Relaxed structures: R-3c Fe2O3(01-12) on P63/mmc MoS2(0001)

2 cells of Fe2O3(01-12) on 6 of MoS2(0001), with [01-1-1] along [1-100]; the film is strained by +1.8% and −4.6% in the plane and +2.3% along its normal. The learned potential PET-MAD placed the film on the substrate, for up to three pairs of terminations. DFT then relaxed up to 6 Å on each side of the interface, with the rest of the substrate held and the rest of the film rigid, and the same atoms of each slab alone.

The strained slab of R-3c Fe2O3(01-12) alone (48 Fe and 72 O atoms), relaxed in r2SCAN+rVV10:
120
Lattice="0 5.4989 0 -9.5243 0 0 0 0 34.56" pbc="T T F"
O -9.097 0.566 6.814
O -4.335 0.566 6.814
O -5.203 3.315 6.814
O -0.441 3.316 6.814
Fe -5.789 1.575 7.249
Fe -1.027 1.575 7.249
Fe -8.511 4.325 7.249
Fe -3.749 4.324 7.249
O -7.438 2.727 7.879
O -2.676 2.726 7.879
O -6.862 5.476 7.879
O -2.099 5.476 7.879
Fe -8.236 1.193 8.707
Fe -3.474 1.193 8.707
Fe -6.064 3.942 8.707
Fe -1.302 3.942 8.707
O -5.197 1.939 9.12
O -0.435 1.939 9.12
O -9.103 4.689 9.12
O -4.341 4.689 9.12
O -7.599 1.027 10.51
O -2.837 1.027 10.51
O -6.701 3.776 10.51
O -1.939 3.776 10.51
Fe -5.934 1.846 10.87
Fe -1.171 1.846 10.87
Fe -8.367 4.596 10.87
Fe -3.604 4.595 10.87
O -5.063 0.312 11.673
O -0.301 0.312 11.673
O -9.238 3.062 11.673
O -4.476 3.062 11.673
Fe -8.358 1.532 12.463
Fe -3.596 1.532 12.463
Fe -5.942 4.281 12.465
Fe -1.179 4.281 12.465
O -6.677 2.32 12.812
O -1.915 2.32 12.812
O -7.623 5.069 12.811
O -2.861 5.069 12.811
O -9.057 1.439 14.247
O -4.295 1.439 14.247
O -5.243 4.189 14.249
O -0.481 4.189 14.249
Fe -5.978 2.227 14.595
Fe -1.215 2.227 14.595
Fe -8.323 4.978 14.594
Fe -3.56 4.978 14.594
O -6.918 0.705 15.399
O -2.156 0.705 15.399
O -7.383 3.454 15.399
O -2.621 3.454 15.399
Fe -8.323 1.93 16.204
Fe -3.561 1.93 16.204
Fe -5.977 4.68 16.201
Fe -1.215 4.68 16.201
O -5.242 2.719 16.55
O -0.48 2.719 16.55
O -9.058 5.468 16.55
O -4.296 5.468 16.55
O -7.624 1.839 17.987
O -2.862 1.839 17.987
O -6.676 4.588 17.985
O -1.914 4.588 17.985
Fe -5.941 2.628 18.333
Fe -1.179 2.628 18.333
Fe -8.359 5.375 18.334
Fe -3.596 5.375 18.334
O -5.002 1.103 19.137
O -0.24 1.103 19.137
O -9.3 3.853 19.137
O -4.537 3.853 19.137
Fe -8.358 2.33 19.94
Fe -3.596 2.33 19.94
Fe -5.942 5.079 19.942
Fe -1.179 5.079 19.942
O -7.623 0.368 20.288
O -2.861 0.368 20.288
O -6.677 3.118 20.289
O -1.915 3.118 20.289
O -9.057 2.237 21.724
O -4.295 2.237 21.724
O -5.243 4.987 21.726
O -0.481 4.987 21.726
Fe -8.323 0.277 22.072
Fe -3.56 0.277 22.072
Fe -5.978 3.025 22.072
Fe -1.215 3.025 22.072
O -6.918 1.503 22.876
O -2.156 1.503 22.876
O -7.383 4.252 22.876
O -2.621 4.252 22.876
Fe -8.322 2.697 23.631
Fe -3.56 2.697 23.631
Fe -5.978 5.446 23.629
Fe -1.216 5.446 23.629
O -9.085 0.765 23.993
O -4.323 0.765 23.993
O -5.214 3.514 23.993
O -0.452 3.514 23.993
O -7.59 2.558 25.372
O -2.828 2.558 25.372
O -6.708 5.308 25.372
O -1.946 5.308 25.372
Fe -8.391 0.612 25.789
Fe -3.628 0.612 25.789
Fe -5.909 3.362 25.788
Fe -1.146 3.362 25.788
O -5.027 1.831 26.617
O -0.265 1.831 26.617
O -9.272 4.579 26.616
O -4.51 4.579 26.616
Fe -6.095 0.198 27.206
Fe -1.333 0.198 27.206
Fe -8.202 2.947 27.207
Fe -3.44 2.947 27.207
O -7.611 1.152 27.622
O -2.849 1.152 27.622
O -6.686 3.902 27.621
O -1.924 3.902 27.621
